Relaxed structures: amorphous Zr80Nb20 oxide

A learned potential made each cell by melting and quenching, and DFT then relaxed it at 0 K.

A cell of the glass, with its volume free (Nb6O67Zr26), relaxed in r2SCAN+rVV10:
99
Lattice="10.5439 0 0 0 10.5439 0 0 0 10.5439" pbc="T T T"
Zr 9.687 7.297 0.312
O 9.589 9.563 0.269
O 7.83 2.723 0.395
O 9.984 1.344 0.533
O 3.713 1.864 0.533
Zr 5.746 2.961 0.479
O 2.259 10.201 0.453
O 1.122 3.487 0.645
Nb 4.505 5.995 0.567
O 6.226 5.059 0.825
O 9.044 5.397 0.938
O 4.786 9.913 0.886
Zr 9.619 3.248 1.326
Zr 2.098 8.19 1.28
O 0.856 6.447 1.356
O 4.042 4.299 1.739
O 8.032 7.836 1.651
Nb 6.448 9.236 1.684
O 5.547 7.38 1.831
O 7.739 0.097 1.905
Zr 1.91 4.881 2.016
Zr 3.434 0.42 2.204
Zr 7.483 5.902 2.157
O 3.251 6.58 2.171
Zr 9.971 10.537 2.245
O 0.284 8.601 2.334
O 5.97 2.669 2.495
O 1.365 0.785 2.83
O 8.324 4.04 2.934
O 3.032 9.044 2.896
O 9.368 1.821 3.002
O 0.396 3.789 3.003
O 5.461 10.017 3.254
O 3.547 1.891 3.568
Zr 4.354 7.617 3.744
Zr 7.522 2.159 3.819
Zr 4.696 3.895 3.79
O 6.136 5.445 3.753
O 8.772 6.385 3.888
O 2.634 4.13 3.982
Zr 1.653 2.262 4.208
O 9.544 9.854 4.189
Zr 10.423 7.99 4.266
O 6.361 7.991 4.433
Zr 9.736 4.619 4.459
O 0.802 6.088 4.521
O 3.819 6.106 4.88
O 5.702 2.576 4.972
O 7.499 0.533 5.111
O 1.248 8.987 5.333
O 8.436 3.232 5.359
Zr 7.223 6.424 5.374
O 4.075 8.777 5.438
Zr 5.976 9.783 5.395
O 0.756 3.703 5.691
O 8.949 7.994 5.86
O 2.243 1.49 6.029
Zr 2.285 5.332 5.983
O 10.307 1.219 6.227
O 4.595 0.464 6.252
O 6.399 4.782 6.291
Zr 2.641 9.957 6.318
O 3.962 3.908 6.44
Zr 9.078 10.132 6.355
O 8.904 5.477 6.454
Nb 4.827 2.271 6.767
O 1.118 6.67 7.077
O 6.306 7.122 7.115
O 7.197 9.505 7.135
Nb 0.607 2.5 7.336
Nb 7.91 3.795 7.312
O 6.561 2.393 7.497
Zr 9.731 7.062 7.613
O 3.467 6.202 7.68
O 10.324 9.09 7.732
Zr 5.303 5.433 7.918
O 9.602 3.275 8.046
O 1.832 4.031 8.015
O 2.392 9.904 8.291
O 3.864 1.881 8.423
O 9.091 0.533 8.564
O 4.998 9.361 8.554
O 7.247 4.76 8.682
Nb 6.542 8.338 8.673
O 1.242 1.661 8.932
Zr 1.939 6.565 9.033
O 8.402 7.591 9.109
O 10.492 6.068 9.263
Zr 0.412 10.219 9.385
O 5.623 6.8 9.54
Zr 3.958 0.142 9.641
O 4.656 4.194 9.574
Zr 2.615 3.204 9.747
O 6.016 1.23 9.979
O 0.938 8.208 9.986
Zr 8.054 0.715 10.25
O 3.394 7.524 10.334
O 6.963 9.363 10.318
O 2.676 5.222 10.441

A cell of the glass, with its volume free (Nb6O65Zr25), relaxed in r2SCAN+rVV10:
96
Lattice="10.7182 0 0 0 10.7182 0 0 0 10.7182" pbc="T T T"
O 10.598 1.643 0.011
O 6.479 7.924 0.124
O 5.523 0.189 0.263
O 6.138 3.071 0.298
Nb 2.108 8.955 0.3
O 1.359 3.664 0.418
O 2.755 0.057 0.606
O 0.547 6.081 0.582
Nb 5.117 6.836 0.79
O 9.238 7.991 0.766
O 3.605 2.495 0.881
O 4.017 8.485 1.048
Zr 1.701 1.819 1.223
O 3.236 5.853 1.2
Nb 9.571 6.205 1.322
Zr 9.528 10.117 1.355
O 8.024 0.871 1.514
O 9.656 4.174 1.454
Nb 5.16 2.711 1.87
O 1.446 8.341 1.859
Zr 5.177 10.004 2.057
Zr 8.861 2.541 2.27
O 5.812 6.162 2.321
O 10.582 0.966 2.444
Zr 1.842 6.352 2.575
O 5.284 1.158 2.842
O 7.091 3.308 2.864
O 10.577 6.497 3.009
O 6.563 8.982 3.029
O 9.421 9.21 3.069
O 2.064 2.04 3.216
O 4.525 3.952 3.164
O 8.228 6.13 3.203
O 3.61 9.907 3.445
O 1.467 4.726 3.763
Zr 6.522 4.997 3.883
O 9.826 2.967 3.996
O 2.792 7.29 4.037
Zr 8.083 8.132 3.999
Zr 10.144 5.005 4.45
Zr 0.49 1.17 4.482
Zr 2.944 3.433 4.531
Nb 2.792 8.984 4.778
O 1.105 9.967 4.966
O 5.303 5.553 5.274
O 8.148 4.611 5.468
O 9.738 6.84 5.492
O 8.894 9.376 5.548
O 1.721 2.213 5.75
O 4.56 3.02 5.747
O 7.122 7.425 5.769
O 9.815 1.168 5.947
O 7.465 1.824 5.93
O 4.088 8.924 6.113
O 2.636 4.658 6.179
O 10.626 4.219 6.264
O 6.338 10.405 6.307
O 1.697 7.969 6.537
Zr 10.5 8.484 6.55
Nb 8.23 0.053 6.739
Zr 8.99 2.965 6.742
Zr 5.551 1.689 6.839
Zr 4.53 4.926 6.989
Zr 8.373 6.131 6.981
Zr 5.949 8.439 7.15
O 3.868 0.771 7.291
Zr 1.611 3.425 7.521
O 4.467 6.849 7.635
O 10.179 10.097 7.719
O 6.092 3.871 7.813
Zr 3.05 8.239 7.997
O 7.585 9.289 8.05
O 9.589 7.411 8.083
O 10.539 2.453 8.234
O 8.66 4.438 8.235
O 8.273 1.248 8.251
O 7.01 6.751 8.352
O 3.261 4.204 8.624
O 4.682 9.301 8.692
O 5.705 1.486 8.863
O 0.775 4.819 8.876
O 2.124 1.715 9.024
O 2.125 9.831 8.958
Zr 0.471 0.517 9.063
Zr 3.946 0.491 9.266
Zr 6.933 4.439 9.605
Zr 8.151 8.055 9.655
O 2.447 7.353 9.793
Zr 10.208 3.64 10.01
Zr 7.265 1.069 10.174
Zr 2.375 5.169 10.155
O 5.22 5.511 10.197
O 8.322 2.906 10.273
O 8.39 10.057 10.294
O 8.361 5.762 10.536
O 0.364 9.812 10.7
